Relaxed point defects in CeThSb2 (R-3m)

Each is one defect in a periodic cell, named by the atoms that it adds and removes. Nearby atoms may have rearranged, and its site needn't be the most stable one. Unless it was free, the lattice is the bulk crystal's, which may come from another functional.

One Ce vacancy (Ce11Sb24Th12, net moment 1 μB), relaxed in r2SCAN:
47
Lattice="9.0822 -7.8663 -0.0005 9.0822 2.6216 -7.4368 18.1645 18.3542 -7.4359" pbc="T T T"
Sb 31.786 10.493 -12.982
Sb 24.975 14.42 -12.987
Sb 29.524 14.418 -12.989
Th 20.436 11.798 -11.155
Th 22.704 15.733 -11.153
Th 27.246 7.889 -11.127
Th 24.995 11.788 -11.126
Th 29.498 11.789 -11.126
Sb 18.165 5.243 -9.321
Sb 22.707 5.241 -9.324
Sb 15.9 9.175 -9.327
Sb 20.435 9.179 -9.325
Sb 24.99 9.186 -9.33
Sb 18.166 13.114 -9.325
Sb 22.702 13.112 -9.32
Sb 27.246 13.094 -9.33
Sb 20.423 17.051 -9.332
Ce 15.912 -1.344 -7.439
Ce 13.584 2.62 -7.436
Ce 18.162 2.617 -7.437
Ce 11.332 6.52 -7.436
Ce 15.89 6.554 -7.436
Ce 20.439 6.556 -7.437
Ce 13.623 10.488 -7.436
Ce 18.167 10.492 -7.436
Ce 22.745 10.49 -7.437
Ce 15.914 14.456 -7.436
Ce 20.417 14.454 -7.435
Sb 13.627 -0.002 -5.553
Sb 18.164 7.867 -5.552
Sb 15.906 -3.941 -5.541
Sb 9.083 0.015 -5.543
Sb 18.163 -0.004 -5.548
Sb 11.339 3.924 -5.543
Sb 15.894 3.931 -5.548
Sb 20.429 3.934 -5.546
Sb 13.622 7.868 -5.549
Th 9.082 -2.622 -3.719
Th 13.625 -2.624 -3.72
Th 6.831 1.32 -3.747
Th 11.334 1.322 -3.747
Th 15.893 1.311 -3.718
Th 9.083 5.22 -3.746
Th 13.623 5.244 -3.718
Sb 6.805 -1.308 -1.884
Sb 11.354 -1.311 -1.886
Sb 4.543 2.617 -1.891

One Th vacancy (Ce12Sb24Th11, net moment 0.1 μB), relaxed in r2SCAN:
47
Lattice="9.0822 -7.8663 -0.0005 9.0822 2.6216 -7.4368 18.1645 18.3542 -7.4359" pbc="T T T"
Sb 31.794 10.485 -12.988
Sb 24.971 14.428 -12.97
Sb 29.521 14.424 -12.978
Th 22.759 7.865 -11.153
Th 20.408 11.845 -11.152
Th 25.004 11.753 -11.158
Th 29.491 11.751 -11.155
Th 22.652 15.732 -11.157
Sb 18.165 5.243 -9.321
Sb 22.7 5.246 -9.322
Sb 15.89 9.174 -9.331
Sb 20.44 9.17 -9.339
Sb 24.966 9.183 -9.335
Sb 18.164 13.099 -9.334
Sb 22.711 13.11 -9.333
Sb 27.246 13.112 -9.325
Sb 20.446 17.049 -9.335
Ce 24.998 6.566 -7.476
Ce 27.245 10.461 -7.478
Ce 20.412 14.435 -7.477
Ce 15.89 -1.309 -7.437
Ce 13.623 2.622 -7.437
Ce 18.166 2.648 -7.395
Ce 15.917 6.54 -7.396
Ce 20.413 6.543 -7.397
Ce 11.357 6.552 -7.437
Ce 13.627 10.488 -7.434
Ce 18.164 10.488 -7.436
Ce 22.701 10.488 -7.439
Sb 15.9 -3.936 -5.551
Sb 9.081 0 -5.553
Sb 13.622 -0.005 -5.542
Sb 18.165 -0.003 -5.548
Sb 11.35 3.934 -5.542
Sb 15.883 3.927 -5.538
Sb 20.445 3.927 -5.538
Sb 13.618 7.866 -5.54
Sb 18.165 7.876 -5.539
Th 9.081 -2.62 -3.721
Th 13.623 -2.622 -3.719
Th 6.812 1.311 -3.717
Th 11.353 1.311 -3.72
Th 15.92 1.358 -3.718
Th 9.083 5.241 -3.716
Sb 6.815 -1.312 -1.894
Sb 11.347 -1.309 -1.886
Sb 4.542 2.627 -1.895

One Sb vacancy (Ce12Sb23Th12, net moment 0.1 μB), relaxed in r2SCAN:
47
Lattice="9.0822 -7.8663 -0.0005 9.0822 2.6216 -7.4368 18.1645 18.3542 -7.4359" pbc="T T T"
Sb 31.806 10.498 -12.969
Sb 24.981 14.42 -12.975
Sb 29.519 14.424 -12.974
Th 27.248 7.863 -11.152
Th 20.452 11.788 -11.156
Th 22.706 7.849 -11.145
Th 24.987 11.794 -11.149
Th 29.52 11.806 -11.138
Th 22.709 15.73 -11.143
Sb 22.688 5.241 -9.313
Sb 15.909 9.165 -9.317
Sb 20.431 9.164 -9.32
Sb 24.979 9.175 -9.319
Sb 18.177 13.101 -9.325
Sb 22.706 13.11 -9.32
Sb 27.237 13.115 -9.309
Sb 20.436 17.044 -9.317
Ce 15.872 -1.305 -7.42
Ce 9.082 2.622 -7.421
Ce 13.624 2.629 -7.424
Ce 18.165 2.583 -7.408
Ce 11.362 6.546 -7.438
Ce 15.896 6.557 -7.427
Ce 20.471 6.573 -7.408
Ce 13.627 10.489 -7.437
Ce 18.169 10.481 -7.428
Ce 22.706 10.493 -7.434
Ce 15.901 14.416 -7.435
Ce 20.429 14.424 -7.424
Sb 15.905 3.934 -5.553
Sb 20.433 3.934 -5.552
Sb 13.646 7.852 -5.557
Sb 15.895 -3.933 -5.532
Sb 9.08 0.004 -5.535
Sb 13.587 0.018 -5.513
Sb 18.164 -0.019 -5.532
Sb 11.347 3.93 -5.535
Sb 18.173 7.858 -5.55
Th 9.086 -2.612 -3.704
Th 13.625 -2.623 -3.698
Th 6.812 1.312 -3.72
Th 11.332 1.322 -3.705
Th 15.885 1.314 -3.702
Th 9.084 5.245 -3.721
Sb 6.816 -1.297 -1.879
Sb 11.347 -1.296 -1.878
Sb 4.564 2.619 -1.879
